Relaxed structures: Imm2 Cu2SnTe3(121) on I4/mcm Mo5Si3(101)

1 cell of Cu2SnTe3(121) on 1 of Mo5Si3(101), with [10-1] along [1-1-1]; the film is strained by −0.3% and −4.7% in the plane and +2.2% along its normal. The learned potential PET-MAD placed the film on the substrate, for up to three pairs of terminations. DFT then relaxed up to 6 Å on each side of the interface, with the rest of the substrate held and the rest of the film rigid, and the same atoms of each slab alone.

The interface (8 Cu, 30 Mo, 18 Si, 4 Sn and 12 Te atoms), relaxed in r2SCAN+rVV10:
72
Lattice="7.2378 0 0 0.8266 7.1904 0 0 0 38.4" pbc="T T F"
Si 0.787 2.928 6.796
Si 4.502 4.052 6.927
Mo 0.52 0.455 7.031
Mo 6.793 5.144 7.097
Si 5.087 0.335 7.319
Mo 3.052 1.905 7.325
Mo 2.185 4.788 7.841
Mo 6.024 2.475 8.369
Si 3.071 6.999 8.774
Mo 5.095 5.503 9.072
Si 3.754 3.337 9.194
Mo 7.739 6.963 9.154
Mo 1.381 2.209 9.34
Si 7.333 4.35 9.523
Mo 4.235 0.894 9.914
Mo 2.342 4.992 10.576
Si 6.492 1.523 11.003
Mo 5.24 3.68 11.232
Mo 1.53 0.371 11.444
Si 2.902 2.582 11.361
Mo 6.922 6.175 11.352
Si 4.367 6.053 11.703
Mo 0.552 3.382 12.097
Mo 4.408 1.04 12.767
Si 1.419 5.56 13.162
Mo 3.423 4.043 13.409
Si 2.067 1.843 13.523
Mo 6.099 5.438 13.523
Mo 6.964 0.763 13.612
Si 5.697 2.92 13.873
Mo 3.435 6.613 14.225
Mo 0.73 3.551 14.958
Si 4.851 0.007 15.379
Mo 3.606 2.2 15.539
Si 1.237 1.103 15.706
Mo 5.231 4.689 15.752
Mo 0.738 6.117 15.792
Si 2.736 4.586 16.101
Mo 6.143 1.903 16.369
Mo 3.548 6.825 17.111
Si 7.004 4.086 17.394
Mo 1.8 2.637 17.668
Mo 4.499 3.939 18.043
Mo 6.21 6.451 17.983
Si 0.428 0.474 18.054
Si 4.106 1.477 18.06
Mo 1.748 5.194 18.445
Mo 6.22 2.254 19.148
Te 3.929 5.983 19.8
Te 6.944 4.795 20.249
Sn 2.164 2.72 20.428
Cu 7.09 0.096 20.465
Te 5.093 1.68 21.586
Cu 4.596 6.797 22.266
Te 2.1 7.036 22.734
Sn 1.3 4.339 22.887
Te 5.756 5.03 23.709
Cu 4.813 2.674 24.001
Te 2.494 3.057 25.03
Cu 1.185 0.875 25.05
Te 6.12 1.515 25.889
Sn 5.788 6.237 26.241
Te 3.085 6.685 26.934
Cu 2.118 4.371 27.188
Te 7.023 4.674 28.183
Cu 5.983 2.318 28.3
Te 3.561 3.012 28.77
Sn 2.192 0.732 29.581
Cu 6.275 6.277 29.977
Cu 4.196 4.786 30.308
Te 6.857 1.176 30.377
Te 4.433 6.78 31.678

The strained slab of Imm2 Cu2SnTe3(121) alone (8 Cu, 4 Sn and 12 Te atoms), relaxed in r2SCAN+rVV10:
24
Lattice="7.2378 0 0 0.8266 7.1904 0 0 0 25.6" pbc="T T F"
Te 5.258 5.44 6.815
Sn 3.953 3.021 6.907
Te 1.175 3.584 7.514
Cu 0.222 1.571 8.622
Te 5.014 1.496 9.048
Cu 4.613 6.438 8.991
Te 2.369 7.105 9.927
Sn 1.171 4.623 10.115
Te 5.681 5.01 10.84
Cu 4.736 2.701 11.278
Te 2.397 3.17 12.147
Cu 1.226 0.913 12.214
Te 6.161 1.553 13.053
Sn 5.829 6.275 13.405
Te 3.126 6.724 14.099
Cu 2.159 4.41 14.352
Te 7.064 4.712 15.347
Cu 6.023 2.357 15.464
Te 3.601 3.05 15.934
Sn 2.233 0.77 16.745
Cu 6.316 6.316 17.141
Te 6.898 1.214 17.541
Cu 4.237 4.824 17.472
Te 4.473 6.819 18.842

The interface (8 Cu, 30 Mo, 18 Si, 4 Sn and 12 Te atoms), relaxed in r2SCAN+rVV10:
72
Lattice="7.2378 0 0 0.8266 7.1904 0 0 0 38.4" pbc="T T F"
Mo 3.924 6.407 6.525
Si 0.824 2.881 6.73
Si 4.524 3.94 6.754
Mo 0.645 0.376 6.886
Mo 6.766 5.128 6.978
Si 5.258 0.384 7.114
Mo 3.126 1.823 7.266
Mo 2.204 4.797 7.69
Mo 6.033 2.496 8.291
Si 3.06 7.007 8.846
Mo 5.086 5.521 8.968
Mo 7.744 6.927 9.049
Si 3.746 3.345 9.122
Mo 1.382 2.195 9.274
Si 7.331 4.357 9.459
Mo 4.254 0.913 9.878
Mo 2.345 4.998 10.508
Si 6.513 1.524 10.91
Mo 5.246 3.683 11.159
Si 2.905 2.59 11.295
Mo 6.924 6.182 11.275
Mo 1.537 0.379 11.386
Si 4.367 6.053 11.633
Mo 0.552 3.382 12.028
Mo 4.408 1.04 12.698
Si 1.419 5.56 13.092
Si 2.063 1.848 13.444
Mo 3.433 4.061 13.354
Mo 6.94 0.772 13.545
Mo 6.092 5.443 13.481
Si 5.695 2.92 13.847
Mo 3.445 6.612 14.155
Mo 0.74 3.559 14.89
Si 4.874 0.025 15.338
Mo 3.605 2.196 15.456
Si 1.241 1.068 15.602
Mo 5.269 4.68 15.719
Mo 0.764 6.071 15.71
Si 2.749 4.54 16.047
Mo 6.21 1.913 16.389
Mo 3.552 6.766 17.021
Mo 1.852 2.513 17.539
Si 7.069 4.056 17.476
Si 0.47 0.522 17.918
Si 4.205 1.436 17.927
Mo 4.43 3.905 17.948
Mo 6.302 6.438 17.87
Mo 1.825 5.333 18.428
Sn 4.218 6.085 19.704
Te 2.545 3.271 20.098
Te 7.625 6.569 20.354
Cu 0.922 1.382 21.2
Te 3.071 0.341 22.067
Cu 4.159 2.657 22.097
Te 6.541 2.368 22.872
Sn 7.653 4.917 22.957
Te 3.093 4.228 23.83
Cu 4.095 6.48 24.38
Te 6.466 6.189 25.137
Cu 6.803 1.238 25.188
Te 1.868 0.598 26.027
Sn 3.027 3.067 26.379
Te 5.73 2.618 27.072
Cu 6.697 4.932 27.326
Te 1.792 4.629 28.32
Cu 2.832 6.985 28.438
Te 5.255 6.292 28.908
Sn 5.796 1.381 29.718
Cu 2.54 3.026 30.115
Cu 4.619 4.517 30.445
Te 1.131 0.937 30.514
Te 4.383 2.523 31.816

The interface (8 Cu, 30 Mo, 18 Si, 4 Sn and 12 Te atoms), relaxed in r2SCAN+rVV10:
72
Lattice="7.2378 0 0 0.8266 7.1904 0 0 0 40.32" pbc="T T F"
Mo 5.937 2.335 7.376
Mo 3.893 6.493 7.902
Si 1.044 2.914 7.996
Si 4.407 4.053 8.203
Mo 0.631 0.463 8.321
Mo 6.782 4.979 8.398
Si 5.298 0.2 8.548
Mo 3.266 1.764 8.648
Mo 2.178 4.838 9.176
Mo 6.07 2.445 9.813
Si 3.087 7.01 10.274
Mo 5.104 5.493 10.414
Mo 7.76 6.93 10.507
Si 3.736 3.326 10.556
Mo 1.385 2.185 10.693
Si 7.346 4.36 10.93
Mo 4.258 0.912 11.338
Mo 2.355 4.995 11.977
Si 6.511 1.505 12.396
Mo 5.234 3.676 12.613
Si 2.893 2.58 12.727
Mo 6.925 6.175 12.727
Mo 1.537 0.379 12.841
Si 4.367 6.053 13.088
Mo 0.552 3.382 13.482
Mo 4.408 1.04 14.152
Si 1.421 5.564 14.542
Mo 3.433 4.05 14.808
Si 2.065 1.843 14.894
Mo 6.106 5.426 14.944
Mo 6.946 0.763 14.996
Si 5.702 2.913 15.294
Mo 3.445 6.614 15.597
Mo 0.767 3.553 16.341
Si 4.854 0.029 16.758
Mo 3.601 2.201 16.922
Si 1.226 1.043 17.038
Mo 5.264 4.659 17.175
Mo 0.74 6.092 17.22
Si 2.757 4.578 17.561
Mo 6.223 1.9 17.769
Mo 3.582 6.848 18.436
Si 7.128 4.061 18.802
Mo 1.839 2.474 18.939
Mo 6.213 6.41 19.29
Si 0.415 0.385 19.445
Si 4.284 1.442 19.418
Mo 4.352 3.88 19.461
Sn 3.384 6.055 21.006
Te 2.202 3.409 21.397
Te 6.202 4.648 21.5
Cu 7.355 7.149 21.577
Te 2.111 7.083 23.221
Cu 2.65 1.997 23.488
Te 5.026 1.239 23.896
Sn 5.867 3.842 24.338
Te 1.405 3.548 25.072
Cu 2.381 5.851 25.441
Te 4.691 5.386 26.339
Cu 5.098 0.43 26.372
Te 0.99 6.98 27.211
Sn 1.322 2.259 27.563
Te 4.025 1.81 28.256
Cu 4.992 4.124 28.51
Te 7.325 3.821 29.504
Cu 1.127 6.177 29.622
Te 3.55 5.484 30.092
Sn 4.091 0.573 30.902
Cu 0.835 2.218 31.298
Cu 2.914 3.709 31.629
Te 6.664 0.129 31.698
Te 2.678 1.715 33
